Relaxed surfaces of CsTa26Nb4S4 (P4/mmm)

Miller indices refer to the conventional cell with roughly a = 4.7 Å, c = 30.6 Å. A slab's termination, or an adsorbate's site, needn't be the most stable one. Unless it was free, the lattice is the bulk crystal's, which may come from another functional.

A (201) slab (5 Cs, 20 Nb, 20 S and 130 Ta atoms), relaxed in r2SCAN with the first 64 atoms held:
175
Lattice="4.6894 0 0 0 61.5038 0 0 0 28.0693" pbc="T T F"
Ta 0 6.025 11.988
Ta 2.345 36.777 11.988
Ta 2.345 7.686 12.115
Ta 0 38.439 12.116
Ta 0 9.286 12.238
Ta 2.345 40.037 12.238
Nb 2.345 10.979 12.367
S 0 12.004 12.446
Nb 0 41.696 12.365
S 2.345 42.756 12.446
Cs 0 45.502 12.656
S 0 17.497 12.866
Nb 2.345 18.521 12.944
S 2.345 48.249 12.866
Nb 0 49.308 12.947
Ta 0 20.215 13.074
Ta 2.345 50.967 13.074
Ta 2.345 21.815 13.196
Ta 0 52.565 13.196
Ta 0 23.475 13.323
Ta 2.345 54.227 13.323
Ta 2.345 25.112 13.448
Ta 0 55.862 13.448
Ta 0 26.74 13.573
Ta 2.345 57.492 13.573
Ta 2.345 28.393 13.699
Ta 0 59.144 13.699
Ta 0 30.037 13.825
Ta 2.345 60.789 13.825
Ta 0 0.93 13.95
Ta 2.345 31.681 13.95
Ta 2.345 2.581 14.077
Ta 0 33.333 14.077
Ta 0 4.211 14.201
Ta 2.345 34.962 14.201
Ta 2.345 5.846 14.326
Ta 0 36.598 14.326
Ta 0 7.509 14.453
Ta 2.345 38.259 14.453
Ta 2.345 9.107 14.576
Ta 0 39.859 14.576
Nb 0 10.766 14.703
Nb 2.345 41.553 14.705
S 2.345 11.825 14.784
S 0 42.577 14.784
Cs 0 14.571 14.994
S 2.345 17.318 15.204
S 0 48.07 15.204
Nb 0 18.377 15.285
Nb 2.345 49.094 15.282
Ta 2.345 20.036 15.411
Ta 0 50.788 15.411
Ta 0 21.634 15.534
Ta 2.345 52.388 15.534
Ta 2.345 23.297 15.661
Ta 0 54.049 15.661
Ta 0 24.931 15.786
Ta 2.345 55.685 15.786
Ta 2.345 26.562 15.91
Ta 0 57.313 15.91
Ta 0 28.213 16.037
Ta 2.345 58.966 16.037
Ta 2.345 29.858 16.162
Ta 0 60.61 16.162
S 0 18.423 7.929
Nb 2.345 19.201 8.424
Ta 0 20.877 8.418
Nb 0 50.161 8.376
Ta 2.345 51.575 8.522
Ta 2.345 22.307 8.648
Ta 0 53.06 8.616
Ta 0 23.967 8.761
Ta 2.345 54.751 8.766
Ta 2.345 25.528 8.886
Ta 0 56.266 8.881
Ta 0 27.128 9.024
Ta 2.345 57.898 9.016
Ta 2.345 28.795 9.151
Ta 0 59.553 9.153
Ta 0 30.402 9.266
Ta 2.345 61.161 9.265
Ta 0 1.272 9.396
Ta 2.345 32.012 9.398
Ta 2.345 2.928 9.533
Ta 0 33.68 9.533
Ta 0 4.548 9.639
Ta 2.345 35.292 9.637
Ta 0 36.871 9.748
Ta 2.345 6.131 9.752
S 2.345 11.8 9.772
Cs 0 14.877 9.801
S 0 42.495 9.79
Ta 0 7.805 9.885
Ta 2.345 9.273 9.874
Ta 2.345 38.544 9.879
Ta 0 40 9.861
Nb 0 10.905 10.158
Nb 2.345 41.67 10.155
S 0 48.635 10.393
S 2.345 17.73 10.484
Nb 0 18.778 10.595
Nb 2.345 49.599 10.597
Ta 2.345 20.474 10.744
Ta 0 51.267 10.762
Ta 0 22.078 10.908
Ta 2.345 52.835 10.907
Ta 2.345 23.702 11.02
Ta 0 54.469 11.017
Ta 2.345 56.099 11.145
Ta 0 25.34 11.15
Ta 0 57.71 11.244
Ta 2.345 26.959 11.253
Ta 0 28.592 11.382
Ta 2.345 59.35 11.379
Ta 2.345 30.226 11.516
Ta 0 60.982 11.516
Ta 2.345 1.11 11.634
Ta 0 31.861 11.631
Ta 0 2.752 11.752
Ta 2.345 33.502 11.75
Ta 2.345 4.375 11.89
Ta 0 35.126 11.892
Ta 2.345 0.729 16.273
Ta 0 31.485 16.272
Ta 0 2.359 16.4
Ta 2.345 33.117 16.4
Ta 2.345 3.979 16.498
Ta 0 34.736 16.5
Ta 0 5.607 16.629
Ta 2.345 36.371 16.629
Ta 2.345 7.228 16.737
Ta 0 37.991 16.74
Ta 0 8.836 16.913
Ta 2.345 39.599 16.9
Nb 2.345 10.551 17.069
Nb 0 41.294 17.058
S 0 11.534 17.159
S 2.345 42.342 17.165
Nb 2.345 18.404 17.491
Nb 0 49.168 17.489
S 0 17.501 17.76
Cs 0 45.199 17.816
Ta 2.345 50.799 17.775
Ta 0 52.266 17.767
Ta 0 20.082 17.853
Ta 2.345 21.645 17.865
Ta 0 23.223 17.919
S 2.345 48.274 17.872
Ta 2.345 53.928 17.906
Ta 2.345 24.781 18.028
Ta 0 55.519 18.021
Ta 0 26.417 18.139
Ta 2.345 57.147 18.129
Ta 2.345 28.052 18.259
Ta 0 58.805 18.261
Ta 0 29.682 18.393
Ta 2.345 60.426 18.396
Ta 0 0.534 18.514
Ta 2.345 31.296 18.516
Ta 2.345 2.187 18.63
Ta 0 32.943 18.631
Ta 0 3.786 18.766
Ta 2.345 34.554 18.767
Ta 2.345 5.339 18.891
Ta 0 36.104 18.892
Ta 0 6.989 19.013
Ta 2.345 37.761 19.006
Ta 2.345 8.408 19.233
Nb 0 10.1 19.237
Ta 0 39.191 19.227
Nb 2.345 40.864 19.224
S 2.345 19.829 19.533
S 0 41.644 19.719
S 2.345 10.826 19.768
Cs 0 18 21.101

A (101) slab (3 Cs, 12 Nb, 12 S and 78 Ta atoms), relaxed in r2SCAN with the first 40 atoms held:
105
Lattice="4.6894 0 0 0 31.0189 0 0 0 30.1194" pbc="T T F"
Nb 2.345 10.353 12.503
Ta 2.345 26.333 12.575
S 0 11.369 12.658
Ta 0 27.97 12.825
Ta 2.345 29.601 13.075
Ta 0 0.213 13.324
S 0 16.814 13.491
Ta 2.345 1.85 13.575
Nb 2.345 17.83 13.647
Ta 0 3.466 13.822
Ta 0 19.509 13.903
Ta 2.345 5.087 14.07
Ta 2.345 21.095 14.146
Ta 0 6.735 14.322
Ta 0 22.742 14.398
Ta 2.345 8.319 14.564
Ta 2.345 24.364 14.646
Nb 0 9.964 14.816
Ta 0 25.978 14.893
S 2.345 11.014 14.976
Ta 2.345 27.617 15.143
Cs 0 13.737 15.393
Ta 0 29.247 15.393
Ta 2.345 30.876 15.642
S 2.345 16.46 15.809
Ta 0 1.496 15.892
Nb 0 17.51 15.97
Ta 2.345 3.11 16.139
Ta 2.345 19.155 16.221
Ta 0 4.733 16.387
Ta 0 20.739 16.463
Ta 2.345 6.379 16.639
Ta 2.345 22.387 16.716
Ta 0 7.965 16.882
Ta 0 24.008 16.963
Nb 2.345 9.644 17.139
Ta 2.345 25.624 17.211
S 0 10.66 17.294
Ta 0 27.261 17.461
Ta 2.345 28.892 17.71
Ta 0 28.776 8.511
S 0 18.128 8.644
Ta 2.345 30.407 8.583
Ta 0 0.849 8.805
Ta 2.345 2.538 9.093
Nb 2.345 18.857 9.193
Ta 0 4.122 9.311
Ta 0 20.535 9.296
Ta 2.345 5.683 9.53
Ta 2.345 21.943 9.617
Ta 0 7.339 9.798
Ta 2.345 8.792 9.909
Ta 0 23.555 9.854
S 2.345 11.319 9.978
Ta 2.345 25.098 10.058
Nb 0 10.393 10.309
Cs 0 14.395 10.305
Ta 0 26.639 10.318
Ta 2.345 28.294 10.4
Ta 0 29.949 10.839
Ta 2.345 0.552 11.054
S 2.345 17.223 11.131
Ta 0 2.178 11.276
Nb 0 18.269 11.327
Ta 2.345 3.796 11.543
Ta 2.345 19.946 11.601
Ta 0 5.413 11.785
Ta 0 21.532 11.895
Ta 2.345 7.019 12.032
Ta 2.345 23.139 12.124
Ta 0 8.626 12.26
Ta 0 24.736 12.373
Ta 0 30.505 17.932
Ta 2.345 1.102 18.171
S 0 16.117 18.168
Nb 2.345 17.132 18.326
Ta 0 2.717 18.409
Ta 0 18.848 18.529
Ta 2.345 4.333 18.664
Ta 2.345 20.457 18.757
Ta 0 5.943 18.899
Ta 0 22.069 18.987
Ta 2.345 7.534 19.182
Ta 2.345 23.693 19.204
Nb 0 9.214 19.462
Ta 0 25.357 19.627
S 2.345 10.26 19.652
Ta 2.345 27 19.728
Ta 0 28.572 19.972
Ta 2.345 30.154 20.185
Ta 0 0.757 20.405
Cs 0 13.083 20.52
Nb 0 17.091 20.507
Ta 2.345 2.344 20.649
Ta 0 3.906 20.894
S 2.345 16.157 20.857
Ta 2.345 18.689 20.88
Ta 0 20.14 20.981
Ta 2.345 5.53 21.142
Ta 2.345 21.819 21.257
Ta 0 6.948 21.472
Ta 0 23.288 21.459
Ta 2.345 24.884 21.539
Nb 2.345 8.626 21.586
S 0 9.357 22.142

A (211) slab (5 Cs, 20 Nb, 20 S and 130 Ta atoms), relaxed in r2SCAN with the first 68 atoms held:
175
Lattice="10.4857 0 0 -4.1943 30.734 0 0 0 26.7288" pbc="T T F"
Ta -2.097 29.374 11.441
S 0 12.905 11.516
Nb 5.243 11.88 11.586
Ta 3.146 27.722 11.554
Ta 0 10.185 11.702
Ta -2.097 26.091 11.666
Ta 5.243 8.585 11.812
Ta 3.146 24.455 11.777
Ta 0 6.923 11.925
Ta -2.097 22.792 11.891
Ta 5.243 5.285 12.037
Ta 3.146 21.193 12.001
Ta 0 3.656 12.149
Nb -2.097 19.533 12.114
S 3.146 18.473 12.187
Ta 5.243 2.003 12.262
Ta 0 0.358 12.375
Cs -2.097 15.725 12.375
Ta 1.049 29.447 12.487
Nb 8.389 11.917 12.635
S 3.146 12.977 12.562
Ta 6.291 27.793 12.6
Ta 3.146 10.257 12.748
Ta 1.049 26.164 12.712
Ta 6.291 24.527 12.824
Ta 8.389 8.658 12.858
Ta 1.049 22.865 12.937
Ta 3.146 6.995 12.972
Ta 6.291 21.264 13.047
Ta 8.389 5.359 13.083
Ta 3.146 3.728 13.195
S 6.291 18.544 13.233
Nb 1.049 19.569 13.163
Ta 8.389 2.075 13.308
Ta 3.146 0.429 13.421
Ta 4.194 29.517 13.533
S 6.291 13.048 13.609
Ta -1.049 27.865 13.646
Nb 1.049 12.023 13.679
Ta 6.291 10.328 13.795
Ta 4.194 26.234 13.758
Ta 1.049 8.728 13.904
Ta -1.049 24.598 13.87
Ta 6.291 7.066 14.018
Ta 4.194 22.935 13.983
Ta 1.049 5.428 14.13
Ta -1.049 21.336 14.093
Ta 6.291 3.799 14.241
Nb 4.194 19.676 14.206
S -1.049 18.616 14.279
Ta 1.049 2.146 14.354
Ta 6.291 0.501 14.467
Cs 4.194 15.868 14.467
Ta -3.146 29.59 14.579
Nb 4.194 12.06 14.727
S -1.049 13.12 14.655
Ta 2.097 27.936 14.692
Ta -1.049 10.4 14.841
Ta -3.146 26.307 14.804
Ta 2.097 24.67 14.916
Ta 4.194 8.801 14.95
Ta 7.34 23.008 15.029
Ta 9.437 7.138 15.064
Ta 2.097 21.407 15.139
Ta 4.194 5.502 15.176
Ta 9.437 3.871 15.287
S 2.097 18.687 15.325
Nb 7.34 19.712 15.255
S 0.875 12.095 8.219
Cs 6.107 15.711 8.361
Ta 4.23 30.702 8.473
Ta -1.034 29.11 8.595
Ta 1.307 9.751 8.745
Nb 6.395 11.09 8.652
Ta 4.21 27.549 8.672
Ta 6.402 8.247 8.837
S 4.009 18.698 8.821
Ta -0.96 25.917 8.789
Ta -0.923 22.724 8.884
Ta 4.332 24.29 8.852
Ta 1.178 6.658 9.022
Ta 4.419 21.141 9.037
Ta 6.374 5.061 9.148
Nb -0.94 19.882 9.102
Ta 6.411 1.797 9.233
Ta 1.144 3.445 9.239
S 4.26 12.439 9.289
Ta 1.04 0.159 9.371
Ta 2.094 29.288 9.383
Ta -3.101 27.609 9.476
Ta 4.197 9.808 9.596
Nb -1.077 11.467 9.581
Ta 2.175 25.911 9.584
Ta -0.958 8.4 9.693
Ta -3.105 24.357 9.654
Ta 4.228 6.714 9.812
Ta 7.35 21.283 9.846
Ta 2.189 22.672 9.763
Ta 9.515 5.142 9.939
Cs 1.943 15.618 9.921
S 7.421 18.632 9.92
Ta 9.448 1.875 10.146
Ta 4.265 3.472 10.06
Nb 2.063 19.65 10.072
Ta 4.172 0.25 10.263
S 7.369 12.698 10.393
Ta 5.222 29.304 10.45
Nb 2.125 11.727 10.461
Ta -0.001 27.671 10.549
Ta 5.243 26.046 10.637
Ta 7.344 9.991 10.726
Ta 0.001 24.391 10.758
Ta 7.342 6.841 10.912
Ta 2.114 8.429 10.871
Ta 5.257 22.803 10.913
Ta 2.101 5.19 11.038
S 0.024 18.535 11.049
Nb 5.27 19.444 10.984
Ta -0.002 21.256 11.013
Ta 7.328 3.575 11.125
Ta 2.078 1.937 11.236
Ta 7.335 0.297 11.328
Ta 4.201 2.199 15.41
Ta 9.45 0.567 15.496
Ta 0.018 29.66 15.599
Ta 5.238 28.019 15.702
Ta 2.1 10.331 15.837
S 2.068 13.043 15.799
Ta 0.001 26.411 15.803
Ta 7.326 8.773 15.906
Nb 7.324 12.119 15.856
Ta 5.238 24.754 15.925
Ta -0.018 23.171 15.968
Ta 2.093 7.198 16.092
Ta 5.24 21.612 16.12
Ta 7.338 5.535 16.171
Ta 2.111 3.932 16.281
S 5.213 18.94 16.447
Nb -0.023 19.867 16.359
Ta 7.359 2.249 16.476
Ta 2.082 0.619 16.581
Ta 3.07 29.746 16.667
Nb 0.037 11.926 16.769
Ta -2.164 28.121 16.784
S 5.185 12.893 16.919
Ta 3.067 26.441 16.892
Ta 5.247 10.291 17
Ta -2.135 24.886 17.034
Ta -0.087 8.91 17.082
Ta 5.213 7.237 17.187
Ta -2.097 21.818 17.25
Ta 3.062 23.206 17.16
Ta -0.05 5.659 17.253
Nb 3.168 20.143 17.253
Ta 0.009 2.342 17.355
Ta 5.237 3.938 17.35
Ta 5.138 0.682 17.498
S -2.149 19.23 17.548
Ta 6.181 29.778 17.486
Ta 0.964 28.164 17.591
Nb 3.053 11.707 17.741
Ta 6.202 26.542 17.682
Ta 8.123 10.361 17.842
Cs -0.46 16.058 17.823
Ta 0.91 24.938 17.826
Ta 8.245 7.285 17.978
Ta 3.013 8.858 17.969
Ta 6.158 23.367 18.02
Ta 8.391 4.121 18.136
Ta 3.109 5.678 18.057
S 8.585 12.747 18.053
Ta 0.788 21.872 18.105
Ta 3.105 2.511 18.244
Nb 6.199 20.527 18.199
S 1.214 19.533 18.621

A (212) slab (5 Cs, 20 Nb, 20 S and 130 Ta atoms), relaxed in r2SCAN with the first 77 atoms held:
175
Lattice="10.4857 0 0 2.0971 30.9479 0 0 0 28.9998" pbc="T T F"
Ta 7.34 6.172 12.342
S 5.243 13.882 12.346
Ta 8.389 22.183 12.268
Ta 11.534 28.809 12.42
Nb 10.486 12.829 12.49
Nb 3.146 20.5 12.499
Ta 2.097 4.555 12.563
S 8.389 19.482 12.638
Ta 6.291 27.189 12.642
Ta 5.243 11.181 12.715
Ta 7.34 2.913 12.788
Ta 10.486 9.593 12.932
Ta 11.534 25.565 12.864
Ta 2.097 1.279 13.011
Ta 6.291 23.913 13.09
Ta 5.243 7.941 13.158
Ta 9.437 30.593 13.235
Ta 11.534 22.325 13.307
Ta 10.486 6.316 13.38
S 8.389 14.024 13.384
Nb 3.146 13.006 13.524
Nb 6.291 20.677 13.533
Ta 4.194 28.951 13.459
Ta 5.243 4.697 13.602
S 11.534 19.624 13.677
Ta 9.437 27.333 13.681
Ta 10.486 3.056 13.826
Ta 8.389 11.323 13.754
Ta 4.194 25.707 13.903
Ta 3.146 9.733 13.971
Ta 5.243 1.421 14.05
Cs 6.291 16.895 14.05
Ta 9.437 24.057 14.129
Ta 8.389 8.083 14.197
Ta 4.194 22.467 14.346
Ta 2.097 30.734 14.274
Ta 3.146 6.457 14.42
S 1.049 14.166 14.423
Ta 7.34 29.093 14.498
Ta 8.389 4.839 14.641
Nb 6.291 13.113 14.567
Nb 9.437 20.784 14.576
S 4.194 19.766 14.716
Ta 2.097 27.474 14.72
Ta 1.049 11.465 14.793
Ta 3.146 3.197 14.866
Ta 7.34 25.849 14.942
Ta 6.291 9.877 15.01
Ta 8.389 1.563 15.089
Ta 1.049 8.225 15.236
Ta 2.097 24.197 15.168
Ta 5.243 30.878 15.312
Ta 7.34 22.609 15.385
Ta 6.291 6.601 15.458
S 4.194 14.308 15.462
Ta 10.486 29.235 15.537
Nb 9.437 13.29 15.602
Nb 2.097 20.961 15.611
Ta 1.049 4.981 15.68
Ta 4.194 11.607 15.832
S 7.34 19.908 15.755
Ta 5.243 27.618 15.758
Ta 6.291 3.34 15.904
Ta 9.437 10.017 16.049
Ta 10.486 25.991 15.981
Ta 1.049 1.705 16.128
Cs 2.097 17.179 16.128
Ta 5.243 24.341 16.207
Ta 4.194 8.367 16.275
Ta 6.291 0.071 16.351
Ta 10.486 22.751 16.424
Ta 9.437 6.741 16.497
S 7.34 14.45 16.501
Nb 2.097 13.398 16.645
Ta 3.146 29.378 16.576
Ta 4.194 5.123 16.719
Nb 5.243 21.068 16.654
S 2.973 12.586 8.062
Nb 8.465 11.672 8.569
Ta 3.415 10.302 8.721
Ta 8.515 8.867 8.932
S 6.339 13.023 9.132
Ta 3.288 7.302 9.216
Ta 8.481 5.739 9.469
Nb 1.019 12.099 9.467
Ta 6.285 10.461 9.613
Ta 3.227 4.114 9.691
Cs 4.249 16.731 9.673
Ta 1.121 9.078 9.755
Ta 8.474 2.497 9.93
Ta 6.32 7.418 10.014
Ta 2.192 25.094 10.011
Ta 3.222 0.883 10.153
Ta 1.118 5.88 10.245
S 9.472 13.39 10.199
S 1.898 19.754 10.248
Nb 4.223 12.464 10.346
Ta 2.273 22.174 10.264
Ta 10.56 30.208 10.371
Ta 6.362 4.234 10.488
Ta 5.331 28.608 10.584
Ta 1.117 2.621 10.717
Ta 9.421 10.744 10.723
Ta 10.539 26.85 10.681
Ta 6.359 0.992 10.939
Ta 4.208 9.195 10.965
Ta 5.182 25.33 10.967
Ta 9.434 7.634 11.121
Ta 10.52 23.695 11.063
Ta 4.891 22.174 11.192
Ta 3.208 30.311 11.155
Ta 4.187 5.99 11.345
S 2.117 13.674 11.259
Nb 7.34 12.712 11.449
S 5.266 19.738 11.413
Ta 8.468 28.655 11.387
Ta 9.435 4.399 11.553
Ta 2.104 10.979 11.645
Nb 10.48 20.591 11.607
Ta 3.164 27.089 11.598
Cs 10.448 16.661 11.675
Ta 4.187 2.766 11.784
Ta 7.322 9.392 11.928
Ta 8.417 25.433 11.881
Ta 9.434 1.135 12.005
Ta 2.079 7.772 12.1
Ta 3.132 23.876 12.189
Ta 6.292 30.458 12.232
S 10.482 20.053 16.837
Ta 8.411 27.783 16.801
Ta 9.45 3.484 16.912
Ta 7.321 11.649 16.899
Ta 3.161 26.135 17.026
Ta 4.199 1.848 17.147
Ta 2.032 10.173 17.101
Ta 8.409 24.569 17.205
Ta 9.458 0.219 17.335
Ta 7.298 8.494 17.328
Ta 3.149 23.005 17.435
Ta 2.01 6.904 17.529
Nb 5.244 13.197 17.524
Ta 6.309 29.546 17.581
Ta 10.443 11.844 17.692
Nb 8.391 21.246 17.726
Ta 7.279 5.251 17.758
S 10.614 14.339 17.751
Ta 5.197 10.25 17.944
Ta 11.572 27.892 17.873
Ta 2.034 3.626 17.98
S 3.102 20.411 17.962
Ta 6.284 26.325 17.982
Ta 10.391 8.625 18.137
Ta 7.296 2.002 18.194
Ta 5.183 6.991 18.331
Ta 11.531 24.679 18.296
Ta 2.05 0.34 18.419
Ta 6.314 23.172 18.389
Cs 8.465 17.23 18.529
Ta 10.42 5.347 18.56
Nb 11.473 21.61 18.635
Ta 9.438 29.683 18.642
Ta 5.181 3.725 18.768
Ta 4.146 28.053 18.787
Ta 10.414 2.113 18.979
S 6.253 20.559 18.966
Ta 9.36 26.514 19.103
Ta 5.218 0.494 19.21
Ta 4.193 24.84 19.262
Ta 2.047 29.895 19.415
Ta 9.373 23.474 19.526
Nb 4.229 22.043 19.596
Ta 7.275 28.226 19.657
S 9.528 20.966 20.073
Ta 7.2 25.086 20.148
Nb 7.356 22.229 20.567

A (211) slab (5 Cs, 20 Nb, 20 S and 130 Ta atoms), relaxed in r2SCAN with the first 67 atoms held:
175
Lattice="10.4857 0 0 -4.1943 30.734 0 0 0 26.7287" pbc="T T F"
Ta 1.049 29.447 11.441
S 3.146 12.977 11.516
Nb 8.389 11.917 11.589
Ta 6.291 27.793 11.554
Ta 3.146 10.257 11.702
Ta 1.049 26.164 11.665
Ta 8.389 8.658 11.812
Ta 6.291 24.527 11.777
Ta 3.146 6.995 11.925
Ta 1.049 22.865 11.891
Ta 8.389 5.359 12.037
Ta 6.291 21.264 12.001
Ta 3.146 3.728 12.149
Nb 1.049 19.569 12.116
S 6.291 18.544 12.187
Ta 8.389 2.075 12.262
Ta 3.146 0.429 12.375
Ta 4.194 29.517 12.487
Nb 1.049 12.023 12.633
S 6.291 13.048 12.562
Ta -1.049 27.865 12.6
Ta 6.291 10.328 12.748
Ta 4.194 26.234 12.712
Ta -1.049 24.598 12.824
Ta 1.049 8.728 12.858
Ta 4.194 22.935 12.937
Ta 6.291 7.066 12.972
Ta -1.049 21.336 13.047
Ta 1.049 5.428 13.084
Ta 6.291 3.799 13.195
S -1.049 18.616 13.233
Nb 4.194 19.676 13.16
Ta 1.049 2.146 13.308
Ta 6.291 0.501 13.421
Cs 4.194 15.868 13.421
Ta -3.146 29.59 13.533
S -1.049 13.12 13.609
Ta 2.097 27.936 13.646
Nb 4.194 12.06 13.681
Ta -1.049 10.4 13.795
Ta -3.146 26.307 13.758
Ta 4.194 8.801 13.904
Ta 2.097 24.67 13.87
Ta 9.437 7.138 14.018
Ta 7.34 23.008 13.983
Ta 4.194 5.502 14.13
Ta 2.097 21.407 14.093
Ta 9.437 3.871 14.241
Nb 7.34 19.712 14.209
S 2.097 18.687 14.279
Ta 4.194 2.218 14.354
Ta 9.437 0.572 14.467
Ta 0 29.66 14.579
Nb 7.34 12.166 14.725
S 2.097 13.191 14.655
Ta 5.243 28.008 14.692
Ta 2.097 10.472 14.841
Ta 0 26.377 14.804
Ta 5.243 24.741 14.916
Ta 7.34 8.871 14.95
Ta 0 23.078 15.03
Ta 2.097 7.209 15.064
Ta 5.243 21.479 15.139
Ta 7.34 5.572 15.176
Ta 2.097 3.942 15.287
S 5.243 18.759 15.325
Nb 0 19.819 15.252
S 3.993 12.159 8.213
Ta 1.086 0.043 8.472
Nb -0.949 11.132 8.647
Ta 2.113 29.183 8.595
Ta 4.462 9.819 8.741
Ta -3.131 27.624 8.673
Ta -0.916 8.293 8.825
S 7.171 18.903 8.81
Ta -3.015 24.377 8.848
Ta 2.188 25.985 8.788
Ta 2.222 22.793 8.889
Ta 4.332 6.728 9.019
Cs 2.528 15.465 8.968
Ta -2.89 21.297 9.001
Ta 9.524 5.127 9.147
Nb 2.205 19.954 9.097
Ta 9.554 1.867 9.234
Ta 4.292 3.517 9.237
S 7.399 12.434 9.295
Ta 4.184 0.234 9.371
Ta 5.24 29.362 9.384
Ta 0.048 27.683 9.476
Ta 7.338 9.843 9.586
Nb 2.053 11.488 9.58
Ta 5.316 25.987 9.584
Ta 2.186 8.469 9.69
Ta 0.041 24.437 9.653
Ta 7.373 6.781 9.806
Ta 5.329 22.751 9.761
Ta 2.177 5.215 9.939
S 0.066 18.732 9.907
Ta 0.003 21.359 9.854
Ta 2.109 1.948 10.147
Ta 7.411 3.545 10.058
Nb 5.215 19.707 10.074
Ta 7.317 0.321 10.265
S 0.027 12.752 10.383
Ta -2.118 29.377 10.449
Nb 5.254 11.816 10.462
Cs 8.222 15.743 10.472
Ta 3.145 27.742 10.549
Ta -2.096 26.121 10.638
Ta -0.004 10.05 10.732
Ta 3.145 24.463 10.762
Ta 0.005 6.907 10.915
Ta 5.256 8.498 10.871
Ta -2.078 22.893 10.928
Ta 5.247 5.26 11.039
S 3.175 18.601 11.046
Nb -2.063 19.573 10.995
Ta 3.146 21.321 11.006
Ta -0.011 3.646 11.125
Ta 5.224 2.009 11.236
Ta -0.006 0.369 11.329
Ta 7.347 2.271 15.41
Ta 2.111 0.639 15.496
Ta 3.164 29.731 15.599
Ta -2.103 28.09 15.703
Ta 5.242 10.411 15.837
Nb -0.035 12.166 15.848
S 5.212 13.134 15.795
Ta 3.147 26.482 15.803
Ta -0.016 8.846 15.907
Ta -2.103 24.824 15.926
Ta 3.131 23.239 15.971
Ta 5.24 7.274 16.093
Ta -2.093 21.684 16.109
Ta 0 5.607 16.171
Ta 5.257 4.004 16.281
Cs 0.169 15.994 16.37
Nb 3.132 19.921 16.375
Ta 0.019 2.322 16.475
S -2.124 18.983 16.459
Ta 5.228 0.691 16.579
Ta 6.218 29.818 16.666
Nb 3.174 12.027 16.768
Ta 0.983 28.191 16.784
S 8.321 13.01 16.933
Ta 6.211 26.508 16.893
Ta 8.389 10.383 16.988
Ta 1.013 24.953 17.037
Ta 3.057 8.985 17.08
Ta 8.361 7.308 17.182
Ta 6.208 23.266 17.157
Ta 8.383 4.009 17.35
Ta 3.096 5.729 17.253
Nb 6.336 20.248 17.261
Ta 1.053 21.896 17.259
Ta 3.157 2.414 17.355
Ta 8.287 0.754 17.498
S 0.991 19.306 17.546
Ta -1.157 29.848 17.485
Ta 4.112 28.234 17.59
Nb 6.186 11.786 17.741
Ta -1.137 26.613 17.681
Ta 0.792 10.437 17.838
Ta 4.054 25.003 17.825
Cs 5.858 16.268 17.871
Ta 0.912 7.357 17.977
Ta 6.175 8.944 17.955
S 1.218 12.833 18.032
Ta -1.188 23.439 18.021
Ta 1.052 4.193 18.135
Ta 6.258 5.754 18.055
Ta 3.929 21.925 18.104
Ta 6.251 2.581 18.244
Nb -1.15 20.605 18.197
S 4.393 19.583 18.627
